Relaxed structures: Cs2SnSb2

In Cs2SnSb2, one Sb atom in 12 was replaced by Si, Se or Bi. All runs used one cell of 30 atoms, in which the atoms and the lattice relaxed.

Si substituting for Sb in Cs2SnSb2 (C2/c), 1 in 12, spin-polarized, relaxed in HSE06:
30
Lattice="4.0572 -7.8025 3.7452 4.0842 7.8147 3.7416 -8.1657 -0.0174 14.9996" pbc="T T T"
Sn 0.035 -0.001 1.956
Si 1.398 1.425 3.747
Cs 2.657 -2.28 3.751
Sn 0.043 -0.007 5.542
Sb -1.387 1.592 7.431
Cs 2.667 2.204 7.45
Cs 1.31 -5.646 7.498
Cs 5.545 -2.265 7.538
Sb 1.438 -1.591 7.471
Sb 2.624 6.185 7.488
Sb 6.726 1.587 7.55
Sn 0.002 0.005 9.336
Cs -1.431 -5.588 11.245
Cs 2.647 -2.206 11.233
Sb -1.437 -1.569 11.221
Sb 1.387 1.611 11.229
Cs -2.686 2.228 11.223
Cs 1.428 5.624 11.196
Sn -0.024 0.018 13.109
Sb -2.709 -6.201 15.015
Cs -2.691 -2.194 14.988
Sb -6.726 -1.584 15.022
Sb 1.394 -1.567 14.995
Sb -1.44 1.609 14.992
Cs -5.502 2.217 15.038
Cs -1.407 5.617 14.987
Sn -0.032 0.017 16.875
Sb -1.463 -1.56 18.762
Cs -2.706 2.229 18.764
Sn -0.023 0.014 20.644

Si substituting for Sb in Cs2SnSb2 (C2/c), 1 in 12, spin-polarized, relaxed in PBEsol:
30
Lattice="3.9764 -7.6876 3.6913 3.9949 7.6958 3.6885 -8.0076 -0.0123 14.7989" pbc="T T T"
Sn 0.035 0 1.938
Cs 2.598 -2.239 3.698
Si 1.396 1.449 3.69
Sn 0.044 0.006 5.455
Sb -1.394 1.613 7.331
Cs 2.604 2.168 7.339
Cs 1.308 -5.555 7.394
Cs 5.433 -2.256 7.432
Sb 1.441 -1.601 7.366
Sb 6.542 1.589 7.442
Sb 2.523 6.05 7.389
Sn 0 0.007 9.208
Cs 1.401 5.548 11.042
Cs -1.403 -5.51 11.091
Cs 2.583 -2.161 11.079
Sb -1.445 -1.587 11.067
Sb 1.383 1.638 11.077
Cs -2.635 2.19 11.07
Sn -0.029 0.02 12.93
Sb -2.634 -6.057 14.814
Cs -2.64 -2.151 14.783
Sb -6.57 -1.603 14.822
Sb 1.391 -1.589 14.79
Sb -1.446 1.632 14.787
Cs -5.411 2.177 14.843
Cs -1.395 5.544 14.785
Sn -0.039 0.018 16.644
Sb -1.471 -1.587 18.502
Cs -2.677 2.175 18.511
Sn -0.038 0.011 20.362

Si substituting for Sb in Cs2SnSb2 (C2/c), 1 in 12, spin-polarized, relaxed in r2SCAN:
30
Lattice="4.0543 -7.8228 3.7401 4.0754 7.8319 3.7361 -8.1567 -0.0147 14.9814" pbc="T T T"
Sn 0.032 -0.004 1.956
Cs 2.664 -2.285 3.74
Si 1.397 1.43 3.739
Sn 0.042 -0.006 5.531
Sb -1.396 1.604 7.422
Cs 2.673 2.215 7.443
Cs 1.322 -5.643 7.488
Cs 5.526 -2.297 7.522
Sb 1.45 -1.599 7.46
Sb 6.701 1.59 7.54
Sb 2.602 6.187 7.48
Sn 0.005 0.007 9.323
Cs -1.415 -5.593 11.231
Cs 2.649 -2.216 11.223
Sb -1.446 -1.578 11.206
Sb 1.397 1.626 11.215
Cs -2.691 2.242 11.205
Cs 1.415 5.629 11.188
Sn -0.024 0.021 13.092
Sb -2.697 -6.204 14.999
Cs -2.694 -2.206 14.966
Sb -6.71 -1.595 15.004
Sb 1.401 -1.578 14.976
Sb -1.449 1.624 14.973
Cs -5.493 2.23 15.019
Cs -1.404 5.625 14.971
Sn -0.034 0.02 16.854
Sb -1.472 -1.575 18.736
Cs -2.727 2.232 18.744
Sn -0.028 0.012 20.619

Se substituting for Sb in Cs2SnSb2 (C2/c), 1 in 12, spin-polarized, relaxed in HSE06:
30
Lattice="4.0821 -7.8345 3.8259 4.0098 7.7269 3.6801 -8.2058 -0.1024 15.1335" pbc="T T T"
Sn -0.004 -0.009 1.859
Se 1.526 1.513 3.358
Cs 2.634 -2.169 3.767
Sn 0.034 -0.126 5.742
Sb 2.643 6.091 7.422
Cs 5.461 -2.516 7.467
Sb 6.632 1.494 7.549
Sb 1.382 -1.807 7.649
Sb -1.477 1.488 7.6
Cs 2.623 2.098 7.553
Cs 1.459 -5.735 7.682
Sn -0.007 -0.095 9.447
Sb -1.482 -1.654 11.318
Cs -2.733 2.119 11.344
Cs 1.259 5.418 11.343
Cs -1.394 -5.647 11.432
Cs 2.65 -2.317 11.37
Sb 1.413 1.465 11.351
Sn -0.059 -0.094 13.216
Cs -1.54 5.508 15.038
Cs -2.764 -2.291 15.087
Sb -6.802 -1.663 15.096
Sb 1.307 -1.707 15.116
Sb -1.476 1.506 15.091
Cs -5.537 2.146 15.063
Sb -2.738 -6.257 15.213
Sn -0.111 -0.106 16.987
Cs -2.9 2.032 18.821
Sb -1.56 -1.695 18.853
Sn -0.15 -0.14 20.759

Se substituting for Sb in Cs2SnSb2 (C2/c), 1 in 12, spin-polarized, relaxed in PBEsol:
30
Lattice="4.0294 -7.6944 3.6855 3.9516 7.6624 3.7036 -7.9733 0.0582 14.7698" pbc="T T T"
Sn -0.062 -0.072 1.853
Se 1.453 1.441 3.633
Cs 2.591 -2.145 3.677
Sn 0.005 -0.047 5.53
Cs 5.404 -2.446 7.332
Cs 1.449 -5.534 7.387
Sb 1.512 -1.591 7.388
Sb 6.548 1.595 7.432
Sb -1.335 1.691 7.35
Cs 2.653 2.175 7.358
Sb 2.464 5.998 7.418
Sn 0.058 0.052 9.207
Sb -1.431 -1.532 11.04
Cs -1.31 -5.463 11.082
Cs 2.623 -2.113 11.131
Sb 1.466 1.656 11.08
Cs -2.607 2.222 11.07
Cs 1.316 5.522 11.154
Sn 0.003 0.059 12.919
Cs -2.604 -2.121 14.744
Sb -2.53 -6.003 14.777
Sb -6.547 -1.558 14.768
Sb 1.407 -1.574 14.777
Sb -1.422 1.672 14.779
Cs -5.379 2.231 14.807
Cs -1.426 5.574 14.776
Sn -0.01 0.046 16.631
Sb -1.461 -1.552 18.497
Cs -2.705 2.156 18.451
Sn -0.007 0.055 20.334

Se substituting for Sb in Cs2SnSb2 (C2/c), 1 in 12, spin-polarized, relaxed in r2SCAN:
30
Lattice="4.0863 -7.8653 3.824 3.9934 7.7397 3.6642 -8.196 -0.1056 15.1004" pbc="T T T"
Sn -0.014 -0.026 1.86
Se 1.516 1.502 3.387
Cs 2.634 -2.193 3.76
Sn 0.022 -0.138 5.725
Cs 5.443 -2.558 7.447
Sb 2.601 6.077 7.397
Sb 6.617 1.487 7.536
Cs 2.621 2.099 7.503
Sb 1.399 -1.821 7.623
Sb -1.48 1.506 7.58
Cs 1.481 -5.745 7.665
Sn -0.002 -0.095 9.418
Sb -1.49 -1.665 11.284
Sb 1.428 1.472 11.324
Cs -2.736 2.13 11.323
Cs 1.241 5.417 11.293
Cs -1.37 -5.657 11.416
Cs 2.647 -2.339 11.359
Sn -0.058 -0.097 13.183
Cs -2.765 -2.316 15.041
Cs -5.525 2.149 15.046
Cs -1.54 5.509 14.991
Sb -6.779 -1.682 15.068
Sb 1.313 -1.73 15.079
Sb -1.486 1.51 15.061
Sb -2.715 -6.274 15.19
Sn -0.114 -0.119 16.95
Sb -1.568 -1.728 18.811
Cs -2.915 2.02 18.795
Sn -0.148 -0.163 20.714

Bi substituting for Sb in Cs2SnSb2 (C2/c), 1 in 12, relaxed in HSE06:
30
Lattice="4.0778 -7.828 3.7704 4.0865 7.8325 3.7704 -8.1892 -0.0046 15.1083" pbc="T T T"
Sn 0.003 0.007 1.872
Cs 2.668 -2.214 3.773
Bi 1.445 1.672 3.783
Sn -0.013 -0.001 5.679
Cs 5.457 -2.135 7.538
Sb 6.755 1.605 7.526
Sb 2.678 6.249 7.538
Cs 1.382 -5.625 7.558
Sb 1.389 -1.607 7.559
Sb -1.443 1.574 7.567
Cs 2.664 2.216 7.584
Sn -0.02 -0.016 9.446
Cs -1.429 -5.625 11.328
Cs 2.664 -2.232 11.32
Sb -1.431 -1.606 11.335
Sb 1.401 1.575 11.326
Cs -2.687 2.204 11.326
Cs 1.393 5.605 11.327
Sn -0.014 -0.011 13.214
Sb -2.683 -6.25 15.094
Cs -2.698 -2.219 15.105
Sb -6.78 -1.597 15.098
Sb 1.398 -1.602 15.1
Sb -1.429 1.582 15.097
Cs -5.499 2.209 15.067
Cs -1.421 5.606 15.099
Sn -0.017 -0.01 16.983
Sb -1.436 -1.593 18.87
Cs -2.652 2.235 18.87
Sn -0.021 0.001 20.752

Bi substituting for Sb in Cs2SnSb2 (C2/c), 1 in 12, relaxed in PBEsol:
30
Lattice="3.9955 -7.7098 3.7162 4.0036 7.7132 3.7146 -8.0396 -0.0057 14.9052" pbc="T T T"
Sn 0.001 0.007 1.847
Cs 2.61 -2.172 3.72
Bi 1.443 1.694 3.733
Sn -0.017 -0.003 5.601
Cs 5.348 -2.092 7.427
Sb 6.589 1.628 7.417
Sb 2.59 6.107 7.429
Cs 1.352 -5.55 7.453
Sb 1.384 -1.631 7.455
Sb -1.45 1.595 7.461
Cs 2.604 2.174 7.482
Sn -0.027 -0.017 9.315
Cs -1.414 -5.548 11.173
Cs 2.602 -2.191 11.162
Sb -1.44 -1.629 11.178
Sb 1.396 1.596 11.17
Cs -2.638 2.163 11.172
Cs 1.36 5.526 11.169
Sn -0.023 -0.013 13.032
Sb -2.607 -6.113 14.889
Cs -2.653 -2.18 14.897
Sb -6.63 -1.62 14.896
Sb 1.39 -1.625 14.892
Sb -1.442 1.602 14.887
Cs -5.406 2.167 14.861
Cs -1.407 5.526 14.891
Sn -0.028 -0.012 16.748
Sb -1.452 -1.616 18.61
Cs -2.607 2.193 18.608
Sn -0.034 0 20.465

Bi substituting for Sb in Cs2SnSb2 (C2/c), 1 in 12, relaxed in r2SCAN:
30
Lattice="4.0719 -7.8473 3.7652 4.0807 7.8514 3.7642 -8.1813 -0.0055 15.0896" pbc="T T T"
Sn 0.002 0.008 1.869
Cs 2.671 -2.223 3.769
Bi 1.453 1.685 3.779
Sn -0.014 -0.002 5.673
Cs 1.373 -5.632 7.546
Cs 5.443 -2.149 7.525
Sb 1.395 -1.621 7.55
Sb 6.735 1.619 7.515
Sb 2.664 6.256 7.527
Sb -1.452 1.586 7.557
Cs 2.666 2.228 7.573
Sn -0.022 -0.017 9.434
Cs -1.423 -5.633 11.312
Cs 2.667 -2.245 11.305
Sb -1.441 -1.62 11.32
Sb 1.407 1.587 11.312
Cs -2.693 2.216 11.313
Cs 1.382 5.61 11.311
Sn -0.017 -0.013 13.197
Sb -2.671 -6.258 15.075
Cs -2.704 -2.233 15.086
Sb -6.765 -1.61 15.079
Sb 1.403 -1.617 15.08
Sb -1.44 1.593 15.076
Cs -5.488 2.222 15.051
Cs -1.414 5.611 15.079
Sn -0.019 -0.012 16.96
Sb -1.448 -1.606 18.845
Cs -2.657 2.248 18.843
Sn -0.024 0.001 20.724
